Relaxed structures: P63/mmc MoSe2(0001) on P-4m2 AlInAs2(112) [zincblende (110)]

10 cells of MoSe2(0001) on 2 of AlInAs2(112), with [1-100] along [1-10]; the film is strained by +2.1% and +0.4% in the plane and −0.4% along its normal. The learned potential PET-MAD placed the film on the substrate, for up to three pairs of terminations. DFT then relaxed up to 6 Å on each side of the interface, with the rest of the substrate held and the rest of the film rigid, and the same atoms of each slab alone.

The strained slab of P63/mmc MoSe2(0001) alone (40 Mo and 80 Se atoms), relaxed in r2SCAN+rVV10:
120
Lattice="5.8546 0 0 0 16.621 0 0 0 36" pbc="T T F"
Se 2.911 1.535 6.556
Se 5.839 3.197 6.556
Se 2.912 4.859 6.556
Se 5.839 6.521 6.556
Se 2.912 8.183 6.556
Se 5.839 9.846 6.556
Se 2.912 11.508 6.556
Se 5.839 13.17 6.556
Se 2.912 14.832 6.556
Se 5.839 16.494 6.556
Mo 4.858 1.535 8.197
Mo 1.931 3.197 8.197
Mo 4.858 4.859 8.197
Mo 1.931 6.521 8.197
Mo 4.858 8.183 8.197
Mo 1.931 9.845 8.197
Mo 4.858 11.508 8.197
Mo 1.931 13.17 8.197
Mo 4.858 14.832 8.197
Mo 1.93 16.494 8.197
Se 2.912 1.535 9.841
Se 5.839 3.197 9.84
Se 2.912 4.859 9.84
Se 5.84 6.521 9.84
Se 2.912 8.183 9.84
Se 5.84 9.845 9.84
Se 2.913 11.508 9.84
Se 5.84 13.17 9.841
Se 2.912 14.832 9.84
Se 5.839 16.494 9.841
Se 4.846 1.53 13.083
Se 1.918 3.192 13.083
Se 4.846 4.854 13.083
Se 1.918 6.517 13.083
Se 4.846 8.179 13.083
Se 1.918 9.841 13.083
Se 4.846 11.503 13.083
Se 1.918 13.165 13.083
Se 4.846 14.827 13.083
Se 1.918 16.489 13.083
Mo 2.899 1.53 14.729
Mo 5.826 3.192 14.729
Mo 2.899 4.854 14.729
Mo 5.826 6.516 14.729
Mo 2.899 8.179 14.729
Mo 5.826 9.841 14.729
Mo 2.899 11.503 14.729
Mo 5.826 13.165 14.729
Mo 2.899 14.827 14.729
Mo 5.826 16.489 14.729
Se 4.845 1.53 16.376
Se 1.917 3.192 16.376
Se 4.845 4.855 16.376
Se 1.917 6.517 16.376
Se 4.845 8.179 16.376
Se 1.917 9.841 16.376
Se 4.845 11.503 16.376
Se 1.917 13.165 16.376
Se 4.845 14.827 16.376
Se 1.917 16.489 16.376
Se 2.9 1.531 19.615
Se 5.827 3.193 19.615
Se 2.9 4.855 19.615
Se 5.827 6.517 19.615
Se 2.9 8.179 19.615
Se 5.827 9.841 19.615
Se 2.9 11.503 19.615
Se 5.827 13.165 19.615
Se 2.9 14.828 19.615
Se 5.827 16.49 19.615
Mo 4.846 1.53 21.261
Mo 1.919 3.192 21.261
Mo 4.846 4.854 21.261
Mo 1.919 6.516 21.261
Mo 4.846 8.179 21.261
Mo 1.919 9.841 21.261
Mo 4.846 11.503 21.261
Mo 1.919 13.165 21.261
Mo 4.846 14.827 21.261
Mo 1.919 16.489 21.261
Se 2.9 1.529 22.907
Se 5.828 3.191 22.907
Se 2.9 4.853 22.907
Se 5.828 6.516 22.907
Se 2.9 8.178 22.907
Se 5.828 9.84 22.907
Se 2.9 11.502 22.907
Se 5.828 13.164 22.907
Se 2.9 14.826 22.907
Se 5.828 16.488 22.907
Se 4.839 1.531 26.179
Se 1.912 3.193 26.179
Se 4.839 4.855 26.179
Se 1.912 6.517 26.179
Se 4.839 8.179 26.179
Se 1.912 9.841 26.179
Se 4.839 11.504 26.179
Se 1.912 13.166 26.179
Se 4.839 14.828 26.179
Se 1.912 16.49 26.179
Mo 2.893 1.532 27.814
Mo 5.82 3.194 27.814
Mo 2.893 4.856 27.814
Mo 5.82 6.518 27.814
Mo 2.893 8.18 27.814
Mo 5.82 9.842 27.814
Mo 2.893 11.504 27.814
Mo 5.82 13.167 27.814
Mo 2.893 14.829 27.814
Mo 5.82 16.491 27.814
Se 4.84 1.532 29.455
Se 1.912 3.195 29.455
Se 4.84 4.857 29.455
Se 1.912 6.519 29.455
Se 4.84 8.181 29.455
Se 1.912 9.843 29.455
Se 4.84 11.505 29.455
Se 1.912 13.167 29.455
Se 4.84 14.829 29.455
Se 1.912 16.491 29.455
